Relaxed structures from a DFT study of these cases:
- solid Fe(CO)5; molecular crystal, 2 formula units per primitive cell
- gaseous Fe(CO)5; 2 formula units per primitive cell

They can include metastable forms, forms that only their symmetry keeps from distorting, and reference structures, such as a clean host or a free molecule. Many lattices were held, and may come from another functional.

The crystal (Fe(CO)5), relaxed in rev-vdW-DF2 with the lattice free:
{"group": "C2/c", "cell": {"a": 11.656, "b": 6.717, "c": 9.278, "beta": 108.11}, "sites": [["C", "4e", 0, 0.1039, 0.25], ["C", "8f", 0.0839, 0.3013, 0.9136], ["C", "8f", 0.1288, 0.1602, 0.6825], ["Fe", "4e", 0, 0.1627, 0.75], ["O", "4e", 0, 0.2766, 0.25], ["O", "8f", 0.138, 0.3918, 0.0195], ["O", "8f", 0.2114, 0.1571, 0.6385]]}
